Relaxed structures: R-3m RbDyO2(0001) on P63/mmc BN(0001)

4 cells of RbDyO2(0001) on 7 of BN(0001), with [11-20] along [5-4-10]; the film is strained by −4.5% and −4.5% in the plane and +2.2% along its normal. The learned potential PET-MAD placed the film on the substrate, for up to three pairs of terminations. DFT then relaxed up to 6 Å on each side of the interface, with the rest of the substrate held and the rest of the film rigid, and the same atoms of each slab alone.

The interface (42 B, 12 Dy, 42 N, 24 O and 12 Rb atoms), relaxed in r2SCAN+rVV10:
132
Lattice="-1.2511 6.5011 0 -5.0046 -4.3341 0 0 0 53.76" pbc="T T F"
B -4.988 -2.889 7.034
N -4.988 -1.444 7.033
N -2.486 -1.444 7.033
B -3.737 -0.722 7.034
B -1.234 -0.722 7.034
N -3.737 0.723 7.033
N -1.235 0.723 7.033
B -4.988 1.445 7.034
B -2.486 1.445 7.034
N -4.988 2.89 7.033
N -2.486 2.89 7.033
B -3.737 3.612 7.034
B -1.234 3.612 7.034
N -1.235 5.057 7.033
N -5.014 -2.898 10.357
B -5.014 -1.454 10.357
B -2.512 -1.454 10.357
N -3.763 -0.732 10.357
N -1.261 -0.731 10.357
B -3.763 0.713 10.357
B -1.261 0.713 10.357
N -5.014 1.436 10.357
N -2.512 1.436 10.357
B -5.014 2.88 10.357
B -2.512 2.88 10.357
N -3.763 3.603 10.357
N -1.261 3.603 10.357
B -1.261 5.047 10.357
B -5.005 -2.889 13.725
N -5.005 -1.445 13.725
N -2.502 -1.445 13.725
B -3.753 -0.722 13.725
B -1.251 -0.722 13.725
N -3.753 0.722 13.725
N -1.251 0.722 13.725
B -5.005 1.445 13.725
B -2.502 1.445 13.725
N -5.005 2.889 13.725
N -2.502 2.889 13.725
B -3.753 3.612 13.725
B -1.251 3.612 13.725
N -1.251 5.056 13.725
N -5.005 -2.889 16.961
B -5.005 -1.445 16.961
B -2.502 -1.445 16.961
N -3.753 -0.722 16.961
N -1.251 -0.722 16.961
B -3.753 0.722 16.961
B -1.251 0.722 16.961
N -5.005 1.445 16.961
N -2.502 1.445 16.961
B -5.005 2.889 16.961
B -2.502 2.889 16.961
N -3.753 3.612 16.961
N -1.251 3.612 16.961
B -1.251 5.056 16.961
B -4.941 -2.929 20.292
N -4.941 -1.484 20.292
N -2.439 -1.485 20.293
B -3.69 -0.762 20.292
B -1.188 -0.762 20.292
N -3.69 0.682 20.293
N -1.188 0.682 20.292
B -4.941 1.405 20.292
B -2.439 1.405 20.292
N -4.941 2.849 20.293
N -2.439 2.849 20.293
B -3.69 3.572 20.292
B -1.188 3.572 20.292
N -1.188 5.017 20.292
N -4.91 -2.956 23.635
B -4.91 -1.512 23.639
B -2.408 -1.512 23.631
N -3.659 -0.79 23.634
N -1.157 -0.789 23.64
B -3.66 0.655 23.632
B -1.156 0.655 23.638
N -4.91 1.378 23.632
N -2.408 1.377 23.638
B -4.912 2.822 23.633
B -2.407 2.823 23.633
N -3.659 3.545 23.635
N -1.157 3.545 23.639
B -1.156 4.989 23.64
Rb -2.098 -1.479 27.311
Rb -2.688 1.778 27.317
O -1.39 0.346 29.104
O -2.016 3.596 29.104
O -3.768 -1.796 29.216
O -4.387 1.455 29.212
Dy -0.683 2.168 30.269
Dy -1.306 5.419 30.257
Dy -3.202 -0.002 30.433
Dy -3.828 3.248 30.432
O -4.489 -3.622 31.522
O -5.114 -0.369 31.522
O -1.904 -1.438 31.58
O -2.533 1.812 31.584
Rb -3.819 -1.807 33.655
Rb -1.317 0.36 33.655
Rb -4.445 1.444 33.655
Rb -1.942 3.611 33.655
O -3.194 0 35.765
O -0.691 2.167 35.765
O -3.819 3.251 35.765
O -1.317 5.418 35.765
Dy -4.445 -3.612 36.965
Dy -1.942 -1.445 36.965
Dy -5.07 -0.361 36.965
Dy -2.568 1.806 36.965
O -3.82 -1.806 38.165
O -1.317 0.361 38.165
O -4.445 1.445 38.165
O -1.943 3.612 38.165
Rb -3.193 -0.001 40.273
Rb -0.691 2.166 40.273
Rb -3.819 3.25 40.273
Rb -1.317 5.417 40.273
O -1.975 -1.452 42.336
O -2.601 1.799 42.336
O -4.412 -3.606 42.383
O -5.038 -0.356 42.383
Dy -1.309 0.36 43.511
Dy -1.935 3.611 43.511
Dy -3.829 -1.81 43.654
Dy -4.454 1.441 43.654
O -0.742 2.157 44.707
O -1.367 5.407 44.707
O -3.134 0.01 44.797
O -3.76 3.261 44.797
Rb -1.827 -1.425 46.664
Rb -2.452 1.825 46.664

The strained slab of R-3m RbDyO2(0001) alone (12 Dy, 24 O and 12 Rb atoms), relaxed in r2SCAN+rVV10:
48
Lattice="-1.2511 6.5011 0 -5.0046 -4.3341 0 0 0 33.6" pbc="T T F"
Rb -2.08 -1.481 7.157
Rb -2.709 1.769 7.157
O -1.39 0.339 8.938
O -2.015 3.589 8.938
O -3.766 -1.804 9.048
O -4.392 1.447 9.048
Dy -0.682 2.161 10.099
Dy -1.307 5.411 10.1
Dy -3.203 -0.01 10.268
Dy -3.829 3.241 10.268
O -4.488 -3.628 11.356
O -1.907 -1.446 11.414
O -5.114 -0.378 11.356
O -2.532 1.805 11.414
Rb -3.818 -1.812 13.492
Rb -1.316 0.355 13.492
Rb -4.444 1.438 13.492
Rb -1.942 3.605 13.492
O -3.193 -0.006 15.602
O -0.691 2.161 15.602
O -3.819 3.245 15.602
O -1.316 5.412 15.602
Dy -4.444 -3.618 16.801
Dy -1.942 -1.451 16.801
Dy -5.07 -0.367 16.801
Dy -2.567 1.8 16.801
O -3.819 -1.812 18.001
O -1.317 0.355 18.001
O -4.444 1.439 18.001
O -1.942 3.606 18.001
Rb -3.193 -0.007 20.109
Rb -0.691 2.16 20.109
Rb -3.818 3.244 20.109
Rb -1.316 5.411 20.109
O -4.411 -3.612 22.22
O -1.974 -1.457 22.172
O -5.037 -0.362 22.22
O -2.6 1.793 22.172
Dy -1.309 0.354 23.348
Dy -1.934 3.605 23.348
Dy -3.828 -1.815 23.491
Dy -4.454 1.435 23.491
O -0.741 2.151 24.543
O -1.367 5.402 24.543
O -3.134 0.005 24.633
O -3.759 3.255 24.633
Rb -1.826 -1.431 26.5
Rb -2.452 1.82 26.5
